Relaxed surfaces of TiTa2CsS6 (P-62m)

Miller indices refer to the conventional cell with roughly a = 5.8 Å, c = 9.1 Å. A slab's termination, or an adsorbate's site, needn't be the most stable one. Unless it was free, the lattice is the bulk crystal's, which may come from another functional.

A (0001) slab (2 Cs, 12 S, 4 Ta and 2 Ti atoms, net moment 2.3 μB), relaxed in RPBE:
20
Lattice="5.8948 0 0 0 10.2101 0 0 0 25.5429" pbc="T T F"
Cs 0.005 0 8.583
S 1.984 0 11.237
S 4.899 1.709 11.237
S 1.962 3.386 11.228
S 4.92 5.105 11.227
S 1.962 6.824 11.228
S 4.899 8.501 11.237
Ti 2.945 5.105 12.743
Ti 5.893 0 12.8
Ta 2.947 1.701 12.786
Ta 0 3.404 12.757
Ta 0 6.806 12.757
Ta 2.947 8.509 12.786
S 1.973 0 14.315
S 4.91 1.719 14.315
S 1.952 3.396 14.306
S 4.931 5.105 14.306
S 1.952 6.814 14.306
S 4.91 8.491 14.315
Cs 2.952 5.105 16.96

A (0001) slab with H added as an adsorbate (4 Cs, 1 H, 24 S, 8 Ta and 4 Ti atoms, net moment 3.4 μB), relaxed in RPBE with the first 26 atoms held:
41
Lattice="5.8948 10.2101 0 -5.8948 10.2101 0 0 0 25.5429" pbc="T T F"
Cs -5.89 10.21 7.333
Cs 0.005 10.21 7.333
S -0.975 5.105 9.977
S -3.932 6.824 9.978
S 1.962 6.824 9.978
S -0.996 8.501 9.987
S 4.899 8.501 9.987
S -3.911 10.21 9.987
S 1.984 10.21 9.987
S -0.996 11.919 9.987
S 4.899 11.919 9.987
S -3.932 13.596 9.978
S 1.962 13.596 9.978
S -0.975 15.315 9.977
Ta -0.001 3.404 11.507
Ti 2.945 5.105 11.493
Ta -0.001 6.806 11.507
Ta -2.948 8.509 11.536
Ta 2.947 8.509 11.536
Ta -2.948 11.911 11.536
Ta 2.947 11.911 11.536
Ta -0.001 13.614 11.507
Ti 2.945 15.315 11.493
Ta -0.001 17.016 11.507
Ti -0.002 10.21 11.55
Ti 5.893 10.21 11.55
S -3.938 10.211 13.032
S -0.984 1.714 13.07
S 1.954 3.393 13.063
S -0.961 5.103 13.054
S 1.95 6.816 13.053
S -0.989 8.496 13.068
S 1.969 10.21 13.064
S -0.988 11.926 13.069
S 1.95 13.604 13.053
S -0.961 15.318 13.055
S 1.954 17.028 13.062
S -0.985 18.707 13.069
H -3.856 10.213 14.39
Cs 2.968 5.176 15.697
Cs 2.968 15.246 15.694

A (0001) slab with H added as an adsorbate (4 Cs, 1 H, 24 S, 8 Ta and 4 Ti atoms, net moment 2.9 μB), relaxed in RPBE with the first 26 atoms held:
41
Lattice="5.8948 10.2101 0 -5.8948 10.2101 0 0 0 25.5429" pbc="T T F"
Cs -5.89 10.21 7.333
Cs 0.005 10.21 7.333
S -0.975 5.105 9.977
S -3.932 6.824 9.978
S 1.962 6.824 9.978
S -0.996 8.501 9.987
S 4.899 8.501 9.987
S -3.911 10.21 9.987
S 1.984 10.21 9.987
S -0.996 11.919 9.987
S 4.899 11.919 9.987
S -3.932 13.596 9.978
S 1.962 13.596 9.978
S -0.975 15.315 9.977
Ta -0.001 3.404 11.507
Ti 2.945 5.105 11.493
Ta -0.001 6.806 11.507
Ta -2.948 8.509 11.536
Ta 2.947 8.509 11.536
Ta -2.948 11.911 11.536
Ta 2.947 11.911 11.536
Ta -0.001 13.614 11.507
Ti 2.945 15.315 11.493
Ta -0.001 17.016 11.507
Ti -0.002 10.21 11.55
Ti 5.893 10.21 11.55
S 1.955 17.018 13.049
S 1.959 3.411 13.05
S -0.961 5.109 13.059
S 1.95 6.818 13.056
S -0.987 8.49 13.067
S -3.913 10.212 13.077
S 1.955 10.212 13.061
S -0.988 11.933 13.066
S 1.947 13.606 13.06
S -0.962 15.316 13.056
S -0.99 18.697 13.075
S -1.045 1.824 13.189
H -0.328 0.578 13.423
Cs -2.959 5.157 15.71
Cs -2.936 15.327 15.705

A (0001) slab with H added as an adsorbate (4 Cs, 1 H, 24 S, 8 Ta and 4 Ti atoms, net moment 3 μB), relaxed in RPBE with the first 26 atoms held:
41
Lattice="5.8948 10.2101 0 -5.8948 10.2101 0 0 0 25.5429" pbc="T T F"
Cs -5.89 10.21 7.333
Cs 0.005 10.21 7.333
S -0.975 5.105 9.977
S -3.932 6.824 9.978
S 1.962 6.824 9.978
S -0.996 8.501 9.987
S 4.899 8.501 9.987
S -3.911 10.21 9.987
S 1.984 10.21 9.987
S -0.996 11.919 9.987
S 4.899 11.919 9.987
S -3.932 13.596 9.978
S 1.962 13.596 9.978
S -0.975 15.315 9.977
Ta -0.001 3.404 11.507
Ti 2.945 5.105 11.493
Ta -0.001 6.806 11.507
Ta -2.948 8.509 11.536
Ta 2.947 8.509 11.536
Ta -2.948 11.911 11.536
Ta 2.947 11.911 11.536
Ta -0.001 13.614 11.507
Ti 2.945 15.315 11.493
Ta -0.001 17.016 11.507
Ti -0.002 10.21 11.55
Ti 5.893 10.21 11.55
S 1.956 6.804 13.049
S 1.956 13.616 13.049
S -0.986 1.724 13.067
S 1.951 3.393 13.058
S -0.962 5.109 13.058
S -1.008 8.49 13.107
S -3.945 10.21 13.058
S 1.996 10.21 13.076
S -1.008 11.93 13.107
S -0.962 15.311 13.058
S 1.951 17.028 13.058
S -0.986 18.696 13.067
H -0.447 10.21 13.331
Cs 2.946 5.125 15.708
Cs 2.946 15.295 15.708

A (0001) slab with OH added as an adsorbate (4 Cs, 1 H, 1 O, 24 S, 8 Ta and 4 Ti atoms, net moment 6.1 μB), relaxed in RPBE with the first 26 atoms held:
42
Lattice="5.8948 10.2101 0 -5.8948 10.2101 0 0 0 25.5429" pbc="T T F"
Cs -5.89 10.21 7.333
Cs 0.005 10.21 7.333
S -0.975 5.105 9.977
S -3.932 6.824 9.978
S 1.962 6.824 9.978
S -0.996 8.501 9.987
S 4.899 8.501 9.987
S -3.911 10.21 9.987
S 1.984 10.21 9.987
S -0.996 11.919 9.987
S 4.899 11.919 9.987
S -3.932 13.596 9.978
S 1.962 13.596 9.978
S -0.975 15.315 9.977
Ta -0.001 3.404 11.507
Ti 2.945 5.105 11.493
Ta -0.001 6.806 11.507
Ta -2.948 8.509 11.536
Ta 2.947 8.509 11.536
Ta -2.948 11.911 11.536
Ta 2.947 11.911 11.536
Ta -0.001 13.614 11.507
Ti 2.945 15.315 11.493
Ta -0.001 17.016 11.507
Ti -0.002 10.21 11.55
Ti 5.893 10.21 11.55
S -0.978 5.108 13.045
S -0.977 15.314 13.047
S 1.958 17.015 13.049
S -0.981 1.71 13.06
S 1.956 3.403 13.052
S 1.958 6.808 13.051
S -0.984 8.494 13.057
S -3.923 10.21 13.062
S 1.973 10.211 13.064
S -0.985 11.926 13.059
S 1.957 13.615 13.053
S -0.984 18.704 13.059
Cs -1.67 3.454 16.265
Cs 2.753 5.114 16.263
O 0.55 4.259 17.642
H 0.56 4.239 18.612
